Relaxed structures from a DFT study of the I2 stacking fault on (0001) in a random hcp Ru0.667Ir0.333 alloy

They can include metastable forms and reference structures, such as a clean host or a free molecule. Learned potentials proposed many of the starting structures, and made any amorphous part.

The alloy (Ir24Ru48), relaxed in r2SCAN:
72
Lattice="8.1533 -4.7073 0 0 9.4146 0 -1.3589 -0.7846 12.9591" pbc="T T T"
Ru 4.076 -2.36 1.085
Ru 6.813 -2.38 1.096
Ru -0.014 0.02 1.102
Ir 2.708 0.017 1.082
Ir 5.42 0.004 1.071
Ru 1.363 2.35 1.098
Ru 4.067 2.367 1.086
Ru 6.773 2.391 1.074
Ir 0.023 4.684 1.082
Ru 2.717 4.686 1.091
Ru 5.443 4.708 1.08
Ir 1.355 7.072 1.092
Ru 6.811 -3.919 3.248
Ir 5.435 -1.576 3.25
Ir 6.797 0.783 3.247
Ru 2.709 3.129 3.246
Ir 5.431 3.138 3.231
Ru 1.36 5.487 3.246
Ir 4.071 5.492 3.233
Ru 0.004 7.858 3.239
Ru 2.716 -1.563 3.252
Ru 1.355 0.789 3.259
Ru 4.058 0.785 3.26
Ru 0.004 3.129 3.251
Ru 6.799 -2.358 5.39
Ru 4.076 -2.347 5.404
Ru 0.005 0.017 5.379
Ru 2.71 0.005 5.377
Ru 5.424 -0.007 5.389
Ru 1.356 2.343 5.373
Ru 4.06 2.349 5.389
Ir 6.792 2.353 5.393
Ru 0.005 4.694 5.382
Ir 2.71 4.695 5.397
Ir 5.44 4.719 5.408
Ir 1.37 7.069 5.388
Ru 6.799 -3.92 7.541
Ru 2.722 -1.57 7.523
Ru 5.434 -1.581 7.51
Ru 1.356 0.786 7.514
Ir 4.066 0.79 7.514
Ir 6.8 0.78 7.529
Ir 0.004 3.127 7.519
Ru 2.722 3.141 7.531
Ru 1.369 5.486 7.546
Ru 4.077 5.49 7.54
Ir 0.005 7.861 7.545
Ru 5.429 3.15 7.553
Ir 4.075 -2.363 9.666
Ru 6.801 -2.367 9.67
Ru -0.006 0.001 9.675
Ir 2.71 0.001 9.679
Ir 5.444 0.006 9.679
Ir 1.361 2.356 9.681
Ru 4.078 2.37 9.673
Ru 6.796 2.365 9.683
Ru 0.01 4.702 9.67
Ru 2.724 4.706 9.661
Ru 5.438 4.708 9.66
Ru 1.355 7.061 9.673
Ru 6.809 -3.942 11.821
Ru 2.695 -1.564 11.838
Ir 5.448 -1.588 11.841
Ru 1.347 0.782 11.83
Ru 4.067 0.809 11.844
Ir 6.793 0.807 11.835
Ru 0.02 3.116 11.839
Ru 2.73 3.124 11.83
Ru 5.436 3.141 11.829
Ir 1.367 5.489 11.831
Ir 4.083 5.465 11.845
Ru -0.01 7.87 11.81

The alloy (Ir24Ru48), relaxed in r2SCAN:
72
Lattice="8.1533 -4.7073 0 0 9.4146 0 0 -1.5691 12.9589" pbc="T T T"
Ru 6.805 -3.939 1.016
Ir 2.714 -1.558 1.043
Ru 5.431 -1.583 1.044
Ru 1.333 0.799 1.019
Ir 4.062 0.802 1.033
Ir 6.78 0.793 1.044
Ru 0.019 3.11 1.018
Ru 2.715 3.128 1.021
Ru 5.432 3.152 1.005
Ru 8.147 3.18 1.03
Ir 1.383 5.477 1.048
Ru 4.094 5.465 1.032
Ir 6.793 -2.353 3.246
Ru 4.079 -2.337 3.248
Ru 0.035 0.011 3.243
Ru 1.368 2.34 3.248
Ir 6.79 2.355 3.225
Ir 0.014 4.688 3.238
Ru 2.72 4.697 3.237
Ir 5.422 4.719 3.221
Ru 1.378 7.086 3.247
Ru 2.712 0.004 3.27
Ru 5.408 -0.011 3.253
Ru 4.054 2.334 3.253
Ru 5.439 -3.137 5.414
Ru 1.361 -0.773 5.396
Ru 4.073 -0.783 5.397
Ru 6.786 -0.792 5.399
Ru 0.004 1.566 5.41
Ru 2.717 1.566 5.397
Ru 5.425 1.568 5.403
Ir 8.152 1.568 5.397
Ru 1.361 3.91 5.399
Ir 4.077 3.912 5.406
Ir 6.8 3.934 5.417
Ir 2.726 6.28 5.399
Ru 4.08 -2.36 7.534
Ru 6.793 -2.369 7.53
Ru 2.71 0 7.524
Ir 5.423 0.007 7.525
Ir 1.362 2.342 7.534
Ru 4.082 2.354 7.548
Ir 0.005 4.707 7.547
Ru 0.001 -0.001 7.556
Ru 6.787 2.365 7.569
Ru 2.727 4.7 7.557
Ru 5.438 4.702 7.557
Ir 1.361 7.073 7.565
Ir 5.433 -3.151 9.668
Ru 1.349 -0.783 9.701
Ir 4.062 -0.783 9.689
Ir 6.8 -0.777 9.681
Ru 0.007 1.552 9.683
Ir 2.718 1.571 9.697
Ru 5.436 1.587 9.697
Ru 1.369 3.922 9.684
Ru 4.081 3.92 9.672
Ru 6.8 3.921 9.687
Ru -0.001 6.296 9.699
Ru 2.714 6.28 9.682
Ir 6.799 -2.361 11.841
Ru 4.068 -2.349 11.825
Ru 0.007 -0.007 11.827
Ru 2.709 -0.001 11.828
Ru 5.428 0.011 11.834
Ru 1.365 2.341 11.833
Ru 4.08 2.353 11.83
Ru 6.795 2.361 11.825
Ir 0.001 4.722 11.828
Ir 2.72 4.708 11.819
Ir 5.438 4.697 11.838
Ru 1.353 7.074 11.825

The alloy (Ir24Ru48), relaxed in r2SCAN:
72
Lattice="8.1533 -4.7073 0 0 9.4146 0 1.3589 -0.7846 12.9584" pbc="T T T"
Ru 6.802 -3.926 1.016
Ir 2.713 -1.561 1.031
Ru 5.433 -1.578 1.029
Ru 8.164 -1.584 1.025
Ru 1.351 0.794 1.023
Ir 4.069 0.794 1.03
Ir 6.788 0.786 1.033
Ru 2.718 3.132 1.021
Ru 5.431 3.145 1.018
Ru 8.148 3.159 1.023
Ir 1.366 5.482 1.039
Ru 4.081 5.481 1.035
Ru 8.186 -3.135 3.172
Ru 1.367 -0.765 3.174
Ru 4.064 -0.772 3.193
Ir 6.796 -0.797 3.203
Ru 2.714 1.574 3.187
Ru 5.401 1.58 3.201
Ir 8.159 1.579 3.206
Ru 1.38 3.898 3.186
Ru 4.055 3.914 3.169
Ir 6.794 3.923 3.179
Ru 2.726 6.256 3.19
Ir 5.427 6.276 3.179
Ir 8.164 -4.686 5.403
Ir 4.088 -2.342 5.391
Ru 6.814 -2.336 5.415
Ru 2.729 0.03 5.404
Ru 5.426 0.014 5.401
Ru 8.148 -0.026 5.403
Ru 4.073 2.337 5.397
Ru 6.774 2.342 5.406
Ru 1.36 2.36 5.401
Ru 2.714 4.687 5.385
Ir 5.429 4.691 5.411
Ir 1.352 7.06 5.382
Ru 8.152 -1.581 7.547
Ru 4.069 0.784 7.548
Ir 6.787 0.793 7.544
Ir 2.722 -1.559 7.568
Ru 5.438 -1.575 7.556
Ru 1.359 0.781 7.569
Ir 2.719 3.129 7.559
Ru 5.44 3.143 7.562
Ru 8.15 3.149 7.577
Ir 1.367 5.493 7.553
Ru 4.083 5.486 7.568
Ru 6.795 5.486 7.565
Ir 6.791 -2.37 9.684
Ru 2.709 0.001 9.715
Ir 5.421 0 9.706
Ir 8.163 0.005 9.701
Ru 1.367 2.332 9.699
Ir 4.082 2.353 9.71
Ru 6.799 2.374 9.71
Ru 2.73 4.705 9.701
Ru 5.438 4.701 9.688
Ru 8.162 4.699 9.693
Ru 1.357 7.081 9.71
Ru 4.073 7.06 9.703
Ru 2.708 -1.552 11.836
Ru 5.424 -1.562 11.842
Ir 8.157 -1.58 11.845
Ru 1.365 0.776 11.848
Ru 6.783 0.804 11.842
Ru 2.723 3.119 11.847
Ru 8.154 3.149 11.846
Ir 1.36 5.51 11.832
Ir 4.081 5.488 11.829
Ir 6.801 5.474 11.845
Ru 4.064 0.787 11.854
Ru 5.441 3.133 11.852

The alloy (Ir24Ru48), relaxed in r2SCAN:
72
Lattice="8.1533 -4.7073 0 0 9.4146 0 -1.3589 0.7846 12.9585" pbc="T T T"
Ru 6.805 -3.927 1.026
Ir 2.714 -1.562 1.044
Ru 5.434 -1.583 1.039
Ru 1.354 0.793 1.043
Ir 4.067 0.795 1.048
Ir 6.787 0.789 1.044
Ru 0.019 3.116 1.044
Ru 5.431 3.147 1.03
Ir 1.372 5.477 1.047
Ru 4.082 5.477 1.045
Ru -0.002 7.872 1.029
Ru 2.72 3.131 1.051
Ru 1.362 -0.772 3.175
Ru 4.075 -0.783 3.187
Ir 6.794 -0.793 3.192
Ru 0.016 1.567 3.174
Ru 2.712 1.572 3.189
Ru 5.421 1.577 3.194
Ru 1.366 3.913 3.184
Ru 4.074 3.915 3.175
Ir 6.794 3.925 3.173
Ir 0.009 6.278 3.199
Ru 2.723 6.268 3.185
Ir 5.435 6.273 3.175
Ir 2.732 -1.55 5.348
Ru 1.38 0.814 5.332
Ru 4.083 0.791 5.326
Ru 0.03 3.136 5.333
Ru 2.71 3.125 5.319
Ru 5.408 3.111 5.329
Ru 1.369 5.465 5.343
Ir 6.801 -3.9 5.359
Ru 5.442 -1.54 5.352
Ru 6.775 0.766 5.352
Ir 4.056 5.476 5.36
Ir 0.009 7.836 5.355
Ru 5.435 -0.031 7.54
Ru 1.35 2.346 7.544
Ir 4.064 2.369 7.532
Ir 6.796 2.356 7.544
Ir 0.002 4.693 7.548
Ru 6.779 -2.357 7.572
Ir 0 0.013 7.563
Ru 2.708 -0.009 7.557
Ru 2.73 4.731 7.562
Ru 5.423 4.731 7.588
Ru 1.371 7.06 7.569
Ru 4.077 7.056 7.563
Ir 4.072 -0.792 9.7
Ru 6.798 -0.796 9.722
Ru -0.008 1.574 9.725
Ir 2.705 1.571 9.72
Ir 5.441 1.576 9.708
Ir 1.359 3.92 9.723
Ru 4.075 3.938 9.725
Ru 6.791 3.938 9.724
Ru 0.005 6.276 9.711
Ru 2.719 6.27 9.705
Ru 5.441 6.27 9.711
Ru 1.354 8.631 9.715
Ru -0.009 0.02 11.845
Ir 1.364 7.057 11.843
Ru 6.803 -2.361 11.857
Ru 2.705 0.01 11.861
Ir 5.441 -0.009 11.869
Ru 1.347 2.356 11.869
Ru 4.062 2.371 11.863
Ir 6.795 2.371 11.853
Ru 0.008 4.687 11.861
Ru 2.72 4.7 11.864
Ru 5.435 4.715 11.856
Ir 4.081 7.044 11.859

The alloy (Ir24Ru48), relaxed in r2SCAN:
72
Lattice="8.1533 -4.7073 0 0 9.4146 0 0 1.5691 12.9583" pbc="T T T"
Ru 5.424 3.143 1.045
Ru 8.151 3.162 1.042
Ru 6.804 5.493 1.044
Ru 5.435 -1.577 1.062
Ru 1.356 0.796 1.05
Ir 4.064 0.799 1.063
Ir 6.782 0.789 1.061
Ru 0.015 3.122 1.059
Ru 2.717 3.132 1.058
Ir 1.369 5.476 1.064
Ru 4.082 5.478 1.061
Ir 2.717 7.858 1.065
Ru 4.076 -0.778 3.209
Ir 6.798 -0.794 3.208
Ru 0.023 1.57 3.186
Ru 2.711 1.575 3.21
Ru 5.415 1.574 3.217
Ru 1.371 3.906 3.207
Ru 4.069 3.907 3.191
Ir 6.788 3.923 3.173
Ir 0.007 6.274 3.204
Ru 2.719 6.268 3.195
Ir 5.432 6.274 3.185
Ru 1.36 8.647 3.187
Ru 5.437 -1.563 5.349
Ru 1.366 0.798 5.33
Ru 4.068 0.788 5.335
Ru 6.787 0.777 5.343
Ru 0.007 3.134 5.337
Ru 2.717 3.129 5.327
Ru 5.425 3.136 5.342
Ir 8.152 3.137 5.345
Ru 1.363 5.481 5.337
Ir 4.071 5.479 5.346
Ir 2.726 7.85 5.336
Ir 6.805 5.501 5.351
Ru 8.148 -3.129 7.5
Ru 4.097 -0.797 7.5
Ru 6.783 -0.803 7.481
Ru 2.711 1.574 7.482
Ir 5.42 1.565 7.489
Ir 1.354 3.904 7.497
Ru 4.079 3.923 7.485
Ru 6.778 3.943 7.511
Ir 0.009 6.262 7.511
Ru 2.742 6.274 7.509
Ru 5.438 6.284 7.509
Ir 1.372 8.652 7.518
Ru 6.809 -2.375 9.711
Ru 2.697 0.007 9.719
Ir 5.423 -0.026 9.691
Ru 1.334 2.338 9.731
Ir 4.051 2.361 9.714
Ir 6.804 2.386 9.697
Ru 0.012 4.688 9.724
Ir 2.717 4.719 9.718
Ru 5.445 4.727 9.723
Ru 4.08 7.048 9.699
Ru 1.383 7.057 9.707
Ru 0.001 9.448 9.715
Ir 5.439 -1.58 11.873
Ru 1.352 0.799 11.869
Ru 4.072 0.793 11.874
Ir 6.799 0.776 11.872
Ru 0.01 3.131 11.879
Ru 2.71 3.141 11.881
Ru 5.425 3.151 11.868
Ir 8.152 3.151 11.859
Ru 1.366 5.475 11.872
Ru 4.079 5.486 11.884
Ru 6.792 5.502 11.875
Ir 2.721 7.846 11.859

The alloy (Ir24Ru48), relaxed in r2SCAN:
72
Lattice="8.1533 -4.7073 0 0 9.4146 0 1.3589 0.7846 12.959" pbc="T T T"
Ru 5.436 -1.575 1.066
Ru 8.168 -1.579 1.073
Ru 1.358 0.794 1.071
Ir 4.071 0.793 1.071
Ir 6.789 0.787 1.066
Ru 2.721 3.134 1.077
Ru 5.428 3.143 1.066
Ru 8.15 3.156 1.065
Ir 1.371 5.483 1.069
Ru 4.078 5.483 1.08
Ru 6.8 5.493 1.065
Ir 2.716 7.851 1.071
Ru 8.175 -3.133 3.202
Ru 4.077 -0.775 3.223
Ir 6.797 -0.791 3.222
Ru 2.715 1.576 3.212
Ru 5.418 1.573 3.229
Ir 8.159 1.566 3.221
Ru 1.371 3.909 3.222
Ru 4.069 3.915 3.202
Ir 6.79 3.926 3.194
Ru 2.722 6.269 3.219
Ir 5.429 6.278 3.201
Ru 1.365 8.648 3.205
Ru 1.366 0.805 5.345
Ru 4.066 0.791 5.343
Ru 2.716 3.124 5.341
Ru 5.418 3.132 5.349
Ru 1.364 5.477 5.347
Ir 2.729 7.853 5.347
Ru 5.438 -1.561 5.371
Ru 8.157 -1.573 5.353
Ru 6.783 0.776 5.356
Ir 8.151 3.137 5.355
Ir 4.07 5.476 5.367
Ir 6.802 5.503 5.37
Ru 8.156 -3.136 7.498
Ru 4.08 -0.785 7.492
Ru 6.793 -0.794 7.487
Ru 2.715 1.569 7.477
Ir 5.422 1.572 7.486
Ir 8.155 1.566 7.501
Ir 1.359 3.91 7.493
Ru 4.075 3.917 7.491
Ru 6.785 3.929 7.509
Ru 2.725 6.271 7.511
Ru 5.434 6.274 7.501
Ir 1.362 8.642 7.508
Ru 8.153 -1.592 9.648
Ru 1.378 5.493 9.648
Ru 4.08 5.491 9.644
Ru 6.796 5.478 9.637
Ru 2.706 7.833 9.645
Ir 5.429 -1.588 9.652
Ru 1.342 0.778 9.657
Ir 4.056 0.781 9.664
Ir 6.799 0.791 9.675
Ir 2.723 3.149 9.672
Ru 5.448 3.175 9.654
Ru 8.145 3.161 9.671
Ir 1.353 7.079 11.843
Ir 6.81 -2.37 11.87
Ru 2.703 0.032 11.877
Ru 5.432 0.021 11.872
Ir 8.156 -0.014 11.859
Ru 1.372 2.339 11.892
Ru 4.064 2.366 11.881
Ru 6.779 2.387 11.864
Ru 2.733 4.673 11.878
Ru 5.448 4.686 11.878
Ru 8.161 4.713 11.872
Ir 4.078 7.048 11.851

The alloy (Ir24Ru48), relaxed in r2SCAN:
72
Lattice="8.1532 -4.7073 0 0 9.4145 0 -1.3589 -0.7845 12.959" pbc="T T T"
Ir 4.062 -2.355 1.077
Ir 6.809 -2.345 1.087
Ru 0.006 -0.012 1.086
Ru 2.707 0.003 1.081
Ru 5.45 0.004 1.12
Ir 4.079 2.344 1.072
Ru 6.835 2.34 1.095
Ru 1.344 2.362 1.079
Ru 0.009 4.719 1.1
Ru 2.686 4.716 1.09
Ir 5.446 4.705 1.075
Ru 1.333 7.042 1.083
Ir 2.718 -1.579 3.239
Ir 1.351 0.785 3.229
Ru 4.088 0.783 3.246
Ru 6.794 0.786 3.242
Ru -0.003 3.142 3.247
Ru 1.354 5.492 3.245
Ru -0.009 7.838 3.243
Ru 6.79 -3.919 3.259
Ru 5.448 -1.569 3.254
Ir 2.715 3.146 3.25
Ir 5.441 3.137 3.258
Ru 4.077 5.489 3.25
Ir 4.091 -2.371 5.391
Ru 6.79 -2.353 5.382
Ir -0.023 -0.002 5.385
Ir 2.732 0.009 5.39
Ru 5.438 0.005 5.385
Ru 6.783 2.35 5.389
Ru 1.362 2.368 5.388
Ru 4.087 2.358 5.408
Ir -0.005 4.711 5.373
Ru 2.724 4.705 5.396
Ru 5.43 4.702 5.403
Ru 1.348 7.049 5.38
Ru 6.774 -3.923 7.543
Ir 2.73 -1.578 7.543
Ru 5.44 -1.572 7.526
Ir 1.363 0.787 7.535
Ru 4.094 0.799 7.526
Ru 6.784 0.791 7.517
Ir -0.009 3.142 7.521
Ru 2.737 3.147 7.516
Ru 5.433 3.14 7.54
Ru 1.365 5.491 7.521
Ru 4.085 5.485 7.532
Ir -0.018 7.834 7.541
Ru 4.084 -2.364 9.669
Ru 6.784 -2.363 9.668
Ru -0.014 -0.003 9.679
Ru 2.723 0.001 9.673
Ir 5.434 0.002 9.664
Ir 1.362 2.352 9.682
Ru 4.087 2.358 9.661
Ru 6.79 2.358 9.679
Ir -0.005 4.718 9.68
Ir 2.73 4.712 9.676
Ru 5.435 4.705 9.668
Ru 1.354 7.063 9.672
Ru 6.791 -3.937 11.819
Ir 2.701 -1.585 11.829
Ir 5.453 -1.585 11.836
Ir 1.335 0.782 11.846
Ir 4.089 0.808 11.842
Ru 0.004 3.142 11.846
Ru 2.728 3.158 11.826
Ru 5.453 3.151 11.815
Ru 1.342 5.49 11.838
Ru 4.082 5.471 11.824
Ru -0.022 7.842 11.823
Ru 6.811 0.813 11.85

The alloy (Ir24Ru48), relaxed in r2SCAN:
72
Lattice="8.1532 -4.7073 0 0 9.4145 0 0 -1.5691 12.959" pbc="T T T"
Ir 6.811 -3.939 1.033
Ru 2.693 -1.585 1.02
Ir 5.427 -1.567 1.044
Ru 1.364 0.769 1.031
Ru 4.063 0.785 1.042
Ru 6.815 0.794 1.041
Ir 0.025 3.142 1.043
Ir 5.43 3.148 1.03
Ru 2.711 3.161 1.029
Ru 1.368 5.507 1.019
Ru 4.051 5.485 1.021
Ru 0.028 7.838 1.01
Ir 4.077 -2.377 3.224
Ir 2.703 0.014 3.218
Ru 5.457 0.004 3.249
Ru 8.147 -0.001 3.248
Ir 6.809 2.344 3.248
Ru 1.341 2.364 3.245
Ir 4.069 2.362 3.247
Ru 2.705 4.711 3.244
Ru 5.441 4.704 3.25
Ru 1.348 7.045 3.24
Ru 8.145 -4.696 3.254
Ru 6.815 -2.358 3.26
Ir 5.446 -3.151 5.399
Ir 1.343 -0.789 5.396
Ir 4.087 -0.777 5.397
Ru 6.796 -0.78 5.401
Ru -0.001 1.567 5.4
Ru 2.723 1.577 5.401
Ru 5.443 1.575 5.42
Ru 8.145 1.566 5.405
Ir 1.357 3.925 5.396
Ru 4.084 3.922 5.408
Ru 6.788 3.92 5.414
Ru 2.709 6.269 5.4
Ru 6.798 -2.359 7.543
Ru 5.449 0.012 7.542
Ru 8.144 0.007 7.533
Ir 1.352 2.355 7.538
Ru 4.093 2.361 7.533
Ru 6.792 2.357 7.543
Ru 2.726 4.707 7.537
Ru 5.444 4.697 7.543
Ru 8.13 -4.714 7.553
Ir 4.084 -2.364 7.561
Ir 2.718 0.001 7.557
Ir 1.34 7.049 7.561
Ru 5.441 -3.151 9.677
Ru 8.144 -3.152 9.679
Ru 1.339 -0.787 9.699
Ru 4.082 -0.784 9.682
Ir 6.794 -0.78 9.666
Ir 2.723 1.569 9.697
Ru 5.45 1.581 9.673
Ru 8.146 1.578 9.698
Ir 1.355 3.938 9.699
Ir 4.091 3.928 9.686
Ru 6.796 3.918 9.687
Ru 2.709 6.279 9.697
Ru 8.146 -4.715 11.811
Ir 4.068 -2.364 11.829
Ir 6.804 -2.359 11.828
Ir 2.705 0.002 11.842
Ir 5.443 0.013 11.829
Ru 1.361 2.357 11.833
Ru 4.08 2.361 11.836
Ru 6.801 2.36 11.815
Ru 0.004 4.719 11.84
Ru 2.716 4.71 11.84
Ru 5.44 4.698 11.821
Ru 1.349 7.059 11.827

The alloy (Ir24Ru48), relaxed in r2SCAN:
72
Lattice="8.1532 -4.7073 0 0 9.4145 0 1.3589 -0.7845 12.9585" pbc="T T T"
Ir 5.43 -1.571 1.038
Ir 8.165 -1.57 1.037
Ru 1.355 0.772 1.024
Ru 4.074 0.788 1.032
Ru 6.803 0.793 1.036
Ru 2.711 3.148 1.025
Ir 5.435 3.141 1.027
Ru 8.162 3.137 1.018
Ru 1.36 5.497 1.024
Ru 4.065 5.493 1.02
Ir 6.799 5.485 1.018
Ru 2.7 7.84 1.027
Ru 5.421 -3.128 3.195
Ru 8.161 -3.129 3.199
Ir 4.07 -0.8 3.184
Ru 6.817 -0.764 3.19
Ir 2.703 1.566 3.187
Ru 5.45 1.556 3.191
Ru 8.171 1.565 3.174
Ru 1.345 3.934 3.178
Ir 4.066 3.933 3.195
Ir 6.817 3.915 3.204
Ru 2.698 6.279 3.18
Ru 1.355 8.612 3.168
Ir 6.813 -2.372 5.39
Ir 2.688 -0.005 5.388
Ir 5.466 0.024 5.376
Ru 8.155 0.017 5.4
Ru 1.34 2.35 5.405
Ru 4.1 2.365 5.398
Ru 6.809 2.37 5.42
Ir 2.708 4.715 5.39
Ru 5.448 4.702 5.419
Ru 8.137 4.7 5.416
Ru 1.336 7.049 5.405
Ru 4.079 7.026 5.393
Ru 5.449 3.143 7.549
Ir 5.44 -1.575 7.568
Ru 8.157 -1.572 7.559
Ru 1.345 0.782 7.567
Ir 4.079 0.787 7.557
Ru 6.807 0.789 7.557
Ir 2.714 3.139 7.55
Ru 8.154 3.141 7.565
Ru 1.352 5.5 7.558
Ru 4.083 5.494 7.553
Ru 6.804 5.485 7.562
Ir 2.704 7.839 7.563
Ru 6.799 -2.365 9.691
Ru 2.703 -0.008 9.716
Ru 5.436 -0.003 9.698
Ir 8.156 0.003 9.688
Ru 1.353 2.338 9.7
Ir 4.081 2.348 9.712
Ru 6.81 2.365 9.684
Ir 2.716 4.72 9.714
Ir 5.447 4.713 9.702
Ru 8.158 4.702 9.694
Ru 1.358 7.069 9.708
Ru 4.068 7.061 9.714
Ir 5.421 -1.581 11.839
Ir 8.164 -1.575 11.833
Ru 1.352 0.77 11.826
Ir 6.8 0.801 11.838
Ru 8.162 3.144 11.821
Ru 5.435 3.15 11.846
Ru 6.797 5.48 11.834
Ru 2.704 7.839 11.844
Ir 4.06 0.787 11.853
Ru 2.722 3.147 11.855
Ru 1.368 5.506 11.865
Ru 4.07 5.495 11.866

The alloy (Ir24Ru48), relaxed in r2SCAN:
72
Lattice="8.1532 -4.7073 0 0 9.4145 0 -1.3589 0.7845 12.9585" pbc="T T T"
Ir 5.429 -1.57 1.048
Ru 1.355 0.769 1.039
Ru 4.074 0.785 1.044
Ir 0.017 3.141 1.05
Ru 2.711 3.146 1.036
Ir 5.439 3.138 1.034
Ru 1.361 5.497 1.049
Ru 4.065 5.496 1.032
Ir 6.8 5.487 1.026
Ru 0.017 7.84 1.039
Ru 2.701 7.836 1.04
Ru 6.809 0.795 1.056
Ir 4.075 -0.792 3.181
Ru 6.807 -0.78 3.189
Ru -0.001 1.571 3.193
Ir 2.713 1.57 3.179
Ru 5.445 1.566 3.186
Ru 1.359 3.927 3.18
Ir 4.069 3.933 3.189
Ir 6.805 3.921 3.194
Ru 0.003 6.276 3.175
Ru 2.712 6.28 3.176
Ru 5.433 6.273 3.185
Ru 1.358 8.619 3.176
Ru 6.788 -3.917 5.33
Ir 1.335 0.787 5.338
Ru 6.806 0.793 5.325
Ru -0.004 3.151 5.327
Ir 1.359 5.5 5.332
Ru 4.078 5.487 5.342
Ru -0.006 7.833 5.34
Ru 2.7 7.818 5.344
Ir 5.448 -1.59 5.363
Ir 4.102 0.799 5.36
Ru 5.451 3.138 5.36
Ru 2.73 3.164 5.357
Ir 1.367 2.362 7.548
Ru 4.094 2.371 7.55
Ru 6.779 2.364 7.547
Ir -0.02 4.709 7.542
Ru 1.368 7.074 7.548
Ru 6.764 -2.36 7.567
Ir 2.733 -0.015 7.567
Ru 5.43 -0.014 7.563
Ru 2.757 4.703 7.551
Ru 5.424 4.708 7.573
Ru 4.081 7.05 7.559
Ir -0.028 9.406 7.556
Ru 5.439 -3.141 9.718
Ru 4.08 -0.794 9.71
Ru 6.792 -0.796 9.71
Ru -0.013 1.561 9.726
Ru 2.713 1.569 9.715
Ir 5.435 1.572 9.703
Ir 1.36 3.919 9.715
Ru 4.087 3.933 9.709
Ru 6.794 3.928 9.725
Ir 0 6.285 9.725
Ir 2.722 6.28 9.72
Ru 1.348 8.631 9.716
Ru 6.794 -2.366 11.842
Ru 5.448 4.71 11.838
Ru 4.075 7.049 11.844
Ir 2.702 -0.013 11.853
Ir 5.448 -0.008 11.852
Ir 1.341 2.355 11.868
Ir 4.082 2.367 11.856
Ru 6.808 2.366 11.874
Ru 0.004 4.719 11.872
Ru 2.714 4.718 11.868
Ru 1.348 7.064 11.88
Ru -0.013 9.407 11.858

The alloy (Ir24Ru48), relaxed in r2SCAN:
72
Lattice="8.1532 -4.7073 0 0 9.4145 0 0 1.5691 12.9588" pbc="T T T"
Ru 2.711 3.151 1.048
Ru 4.062 5.495 1.049
Ir 6.799 5.488 1.044
Ru 0.013 7.838 1.045
Ir 5.431 -1.568 1.065
Ru 1.354 0.773 1.051
Ru 4.075 0.788 1.062
Ru 6.811 0.797 1.078
Ir 0.016 3.146 1.068
Ir 5.434 3.139 1.055
Ru 1.36 5.5 1.057
Ru 2.701 7.836 1.052
Ru 8.149 -3.136 3.204
Ir 4.069 -0.796 3.185
Ru 6.809 -0.783 3.207
Ir 2.708 1.573 3.179
Ru 5.452 1.562 3.203
Ru 1.357 3.93 3.197
Ir 4.069 3.934 3.207
Ir 6.809 3.919 3.213
Ru 0.004 6.274 3.197
Ru 2.708 6.278 3.187
Ru 5.433 6.268 3.212
Ru 1.352 8.614 3.183
Ir 5.445 -1.579 5.342
Ir 1.343 0.781 5.336
Ir 4.082 0.789 5.347
Ru 6.802 0.785 5.334
Ru 0.001 3.138 5.334
Ru 2.719 3.145 5.337
Ru 8.147 3.13 5.337
Ir 1.358 5.493 5.336
Ru 4.075 5.491 5.345
Ru 6.793 5.493 5.344
Ru 2.709 7.835 5.335
Ru 5.443 3.141 5.352
Ru 8.12 -3.138 7.505
Ir 4.092 -0.793 7.519
Ru 6.801 -0.785 7.501
Ir 2.724 1.591 7.524
Ru 5.456 1.589 7.492
Ru 8.126 1.569 7.487
Ir 1.34 3.928 7.509
Ru 4.098 3.93 7.487
Ru 6.772 3.925 7.485
Ru 5.446 6.246 7.496
Ru 2.729 6.267 7.483
Ir 1.336 8.617 7.503
Ru 6.813 -2.365 9.721
Ru 2.71 0.014 9.725
Ru 5.448 -0.018 9.712
Ru 8.141 -0.024 9.713
Ru 1.338 2.342 9.721
Ru 4.073 2.351 9.696
Ir 6.79 2.355 9.689
Ir 2.721 4.706 9.705
Ru 5.455 4.722 9.704
Ir 1.356 7.076 9.717
Ir 4.096 7.066 9.716
Ru 0.006 9.444 9.732
Ru 5.434 -1.577 11.873
Ru 1.351 0.778 11.877
Ir 4.066 0.777 11.861
Ir 6.805 0.783 11.862
Ru 0 3.134 11.863
Ir 2.706 3.142 11.873
Ir 5.444 3.15 11.872
Ru 1.363 5.501 11.882
Ru 4.076 5.498 11.876
Ru 6.802 5.492 11.859
Ru 2.711 7.847 11.885
Ru 0.012 7.854 11.891
